Relaxed point defects in Ba3Sn2O7 (I4/mmm)

Each is one defect in a periodic cell, named by the atoms that it adds and removes. Nearby atoms may have rearranged, and its site needn't be the most stable one. Unless it was free, the lattice is the bulk crystal's, which may come from another functional.

Sn in place of one O atom (Ba27O62Sn19, charge -1, atomic moments summing to 0.6 μB), loosely relaxed in r2SCAN:
108
Lattice="12.445 0 0 0 12.445 0 6.2225 6.2225 10.782" pbc="T T T"
O 4.122 4.126 0.005
O 8.299 4.143 0.007
O 4.12 8.316 0.01
O 8.312 8.311 0.004
Ba 2.067 10.37 0.003
Ba 6.217 6.222 0.061
O 12.438 2.152 1.929
O 12.431 10.296 1.949
O 10.279 12.443 1.89
Sn 12.432 12.45 1.924
O 2.148 12.453 1.902
O 4.176 2.094 2.045
O 8.245 2.096 2.036
O 2.082 4.185 2.045
O 6.21 4.173 2.026
O 10.342 4.192 2.039
Sn 12.436 4.165 2.049
O 4.162 6.219 2.022
O 8.265 6.227 2.031
O 12.436 6.223 2.035
O 2.086 8.253 2.045
O 6.218 8.275 2.021
O 10.345 8.261 2.046
O 4.182 10.35 2.045
O 8.252 10.354 2.046
Sn 4.157 12.445 2.044
O 6.214 12.447 2.03
Sn 8.271 12.447 2.041
Sn 4.149 4.159 2.062
Sn 8.272 4.166 2.063
Sn 4.156 8.281 2.064
Sn 8.279 8.288 2.063
Sn 12.438 8.282 2.053
Ba 6.214 6.223 4.003
Ba 10.373 6.229 3.989
Ba 14.5 6.216 3.99
Ba 14.675 10.222 3.997
Ba 10.23 10.253 3.99
Ba 6.22 10.385 3.989
Ba 6.208 14.507 3.987
Ba 14.646 14.638 3.991
Ba 10.202 14.665 3.992
O 4.166 4.175 4.131
O 8.236 4.196 4.13
O 12.433 4.197 4.115
O 4.197 8.242 4.13
O 12.438 8.242 4.119
O 8.26 8.276 4.131
O 4.203 12.445 4.109
O 8.23 12.45 4.107
Sn 12.436 12.453 4.515
O 6.215 6.223 6.627
O 10.333 6.219 6.626
O 14.539 6.226 6.628
O 6.209 10.345 6.629
O 6.216 14.541 6.626
O 10.325 10.326 6.703
O 14.588 10.275 6.712
O 10.307 14.585 6.718
O 14.545 14.576 6.7
Ba 12.433 4.094 6.76
Ba 4.144 4.152 6.788
Ba 8.282 4.154 6.793
Ba 4.147 8.289 6.793
Ba 8.285 8.292 6.788
Ba 12.442 8.346 6.76
Ba 4.079 12.439 6.752
Ba 8.353 12.448 6.753
Ba 12.429 12.449 7.336
O 12.437 6.22 8.64
Sn 6.214 6.222 8.673
O 8.286 6.223 8.723
Sn 10.37 6.223 8.686
Sn 14.502 6.221 8.688
O 16.586 6.22 8.723
O 6.216 8.295 8.725
O 10.353 8.282 8.735
Sn 10.331 10.339 8.743
Sn 14.547 10.334 8.744
Sn 6.215 10.379 8.689
O 8.274 10.359 8.733
O 6.216 12.444 8.652
Sn 6.213 14.51 8.686
O 8.269 14.529 8.746
O 16.599 14.527 8.731
Sn 14.543 14.551 8.74
O 6.213 16.594 8.719
O 14.523 16.607 8.738
O 14.522 8.277 8.762
O 12.438 10.304 8.823
O 16.604 10.36 8.757
O 10.293 12.446 8.836
O 14.583 12.444 8.816
Sn 10.326 14.555 8.75
O 12.436 14.583 8.834
O 10.351 16.612 8.751
O 6.215 6.216 10.711
O 10.436 6.226 10.744
O 14.431 6.214 10.744
Ba 8.294 8.3 10.779
Ba 12.436 8.278 10.773
Ba 16.579 8.302 10.779
O 6.221 10.436 10.751
Ba 8.267 12.445 10.775
Ba 16.604 12.446 10.774
O 6.21 14.463 10.751
Ba 12.437 16.614 10.774
Ba 16.581 16.589 10.779

Sn in place of one Ba atom (Ba26O63Sn19, charge +2), loosely relaxed in r2SCAN:
108
Lattice="12.445 0 0 0 12.445 0 6.2225 6.2225 10.782" pbc="T T T"
Ba 6.224 2.029 0.034
O 0.001 4.143 0
Ba 2.053 6.212 0.027
Ba 10.394 6.212 0.026
O 4.061 8.335 0.024
O 8.386 8.334 0.026
Ba 2.054 10.39 0.022
Ba 6.224 10.393 0.043
Ba 10.393 10.391 0.022
Ba 6.223 6.201 0.165
O 4.135 2.067 2.002
O 8.308 2.067 2
O 2.083 4.144 1.997
O 10.365 4.144 1.998
O 4.141 6.216 2.048
O 8.305 6.215 2.049
O 12.445 6.222 2.026
O 6.224 8.298 2.015
O 12.444 10.368 1.991
O 6.223 12.449 2.028
O 2.077 12.451 2.026
O 10.369 12.451 2.028
O 12.446 2.074 2.058
Sn 4.145 4.13 2.078
O 6.224 4.139 2.116
Sn 8.302 4.13 2.077
Sn 12.447 4.142 2.063
O 2.067 8.302 2.065
Sn 4.133 8.307 2.101
Sn 8.315 8.307 2.102
O 10.381 8.302 2.066
Sn 12.447 8.302 2.068
O 4.154 10.374 2.077
O 8.292 10.375 2.078
Sn 4.143 12.442 2.069
Sn 8.303 12.442 2.069
Sn 12.446 12.441 2.064
Ba 6.223 6.231 3.997
Ba 10.372 6.223 3.984
Ba 14.52 6.226 3.985
Ba 6.224 10.373 4
Ba 10.422 10.418 4.04
Ba 14.471 10.418 4.041
Ba 10.438 14.45 4.009
Ba 14.455 14.449 4.009
Ba 6.223 14.508 3.991
O 4.103 4.119 4.138
O 8.345 4.117 4.138
O 12.447 4.151 4.117
O 4.181 8.274 4.144
O 8.266 8.273 4.145
O 12.446 8.307 4.123
O 12.448 12.422 4.11
O 4.143 12.479 4.125
O 8.303 12.48 4.126
O 10.381 6.241 6.644
O 14.512 6.24 6.644
O 10.162 10.318 6.644
O 14.732 10.317 6.643
O 6.224 14.559 6.627
Ba 12.447 4.18 6.74
O 6.224 6.166 6.663
Ba 12.448 8.323 6.724
O 6.224 10.392 6.668
Ba 4.155 12.382 6.743
Ba 8.295 12.381 6.744
O 10.925 14.087 6.73
O 13.971 14.09 6.729
Ba 4.223 4.224 6.758
Ba 8.228 4.223 6.758
Ba 4.15 8.303 6.771
Ba 8.297 8.302 6.771
Sn 12.448 12.816 7.49
O 12.446 10.779 8.215
O 8.34 14.485 8.565
O 16.553 14.485 8.567
O 10.388 16.545 8.575
O 14.508 16.546 8.574
Sn 6.223 6.235 8.723
O 8.313 6.233 8.726
Sn 10.386 6.229 8.694
O 12.446 6.163 8.721
Sn 14.506 6.229 8.694
O 16.578 6.234 8.726
O 6.224 8.304 8.707
O 10.493 8.323 8.745
O 14.403 8.324 8.744
Sn 6.223 10.38 8.723
Sn 10.352 10.376 8.667
Sn 14.541 10.376 8.665
O 6.226 12.459 8.714
O 10.556 12.466 8.729
O 14.338 12.467 8.729
Sn 6.224 14.513 8.671
O 8.3 10.415 8.807
O 16.592 10.417 8.807
Sn 10.341 14.537 8.788
Sn 14.552 14.538 8.789
O 6.225 16.587 8.752
O 12.447 14.394 8.924
O 10.519 10.388 10.731
O 14.373 10.389 10.729
O 6.224 14.5 10.737
O 6.222 6.251 10.775
Ba 8.301 8.3 10.78
Ba 16.589 8.3 10.78
O 10.376 18.598 10.755
O 14.515 18.598 10.755

Sn in place of one Ba atom (Ba26O63Sn19, charge +1, atomic moments summing to 0.8 μB), loosely relaxed in r2SCAN:
108
Lattice="12.445 0 0 0 12.445 0 6.2225 6.2225 10.782" pbc="T T T"
Ba 6.224 2.062 -0.001
Ba 2.056 6.201 0.024
Ba 6.224 6.179 0.047
Ba 10.391 6.201 0.025
O 4.109 8.255 0.004
O 8.337 8.254 0.004
Ba 2.061 10.384 0.022
Ba 6.225 10.398 0.031
Ba 10.387 10.383 0.022
O 4.143 2.073 2.004
O 8.301 2.072 2.004
O 12.446 2.083 2.048
O 2.072 4.152 2.043
O 10.374 4.152 2.045
O 12.445 6.229 2.011
O 6.223 8.302 2.014
O 4.145 10.366 2.05
O 8.3 10.365 2.049
O 12.445 10.378 2.037
O 2.073 12.453 2.029
O 10.373 12.452 2.03
Sn 4.144 4.146 2.071
O 6.223 4.147 2.052
Sn 8.301 4.145 2.071
Sn 12.446 4.152 2.071
O 4.143 6.224 2.077
O 8.301 6.223 2.077
O 2.069 8.304 2.051
Sn 4.14 8.299 2.091
Sn 8.306 8.298 2.091
O 10.377 8.304 2.051
Sn 12.446 8.305 2.067
Sn 4.144 12.442 2.069
O 6.222 12.429 2.056
Sn 8.301 12.441 2.069
Sn 12.446 12.454 2.066
Ba 6.222 6.231 3.991
Ba 10.37 6.237 3.995
Ba 14.522 6.237 3.996
Ba 6.224 10.361 3.994
Ba 10.423 10.414 4.048
Ba 14.467 10.416 4.047
Ba 6.223 14.514 3.983
Ba 10.402 14.492 3.982
Ba 14.489 14.492 3.983
O 4.141 4.124 4.132
O 8.305 4.124 4.133
O 12.446 4.172 4.125
O 4.168 8.298 4.141
O 8.278 8.296 4.141
O 12.446 8.293 4.122
O 4.135 12.461 4.124
O 8.311 12.461 4.125
O 12.446 12.486 4.128
O 6.224 14.528 6.63
O 6.224 6.151 6.66
O 10.361 6.219 6.657
O 14.535 6.218 6.657
O 10.264 10.237 6.655
O 14.633 10.235 6.654
O 6.224 10.398 6.657
O 10.752 14.37 6.674
O 14.141 14.371 6.675
Ba 4.187 4.186 6.766
Ba 8.262 4.187 6.767
Ba 12.447 4.247 6.76
Ba 4.15 8.294 6.785
Ba 8.3 8.296 6.785
Ba 12.447 8.326 6.773
Ba 4.125 12.383 6.753
Ba 8.325 12.38 6.755
Sn 12.446 13.014 7.117
O 10.665 12.448 8.568
O 14.227 12.447 8.565
O 16.552 14.448 8.611
O 8.342 14.451 8.609
Sn 6.224 6.219 8.721
O 8.291 6.191 8.737
Sn 10.367 6.222 8.714
O 12.447 6.219 8.728
Sn 14.528 6.222 8.714
O 16.603 6.191 8.739
O 6.224 8.302 8.717
Sn 6.224 10.381 8.714
Sn 10.407 10.351 8.684
Sn 14.487 10.351 8.684
O 6.226 12.453 8.726
Sn 6.224 14.5 8.677
O 6.224 16.564 8.734
O 10.371 16.568 8.675
O 14.526 16.568 8.676
O 10.329 8.275 8.789
O 14.567 8.275 8.788
O 12.447 10.208 8.768
O 8.314 10.446 8.756
O 16.579 10.448 8.756
Sn 10.361 14.534 8.76
O 12.447 14.484 8.768
Sn 14.533 14.534 8.759
O 6.225 14.523 10.748
O 6.223 6.222 10.78
Ba 8.301 8.31 10.773
Ba 16.59 8.31 10.774
O 6.223 10.367 10.779
O 10.367 10.448 10.766
O 14.526 10.447 10.766
O 10.383 18.605 10.777
O 14.509 18.606 10.778
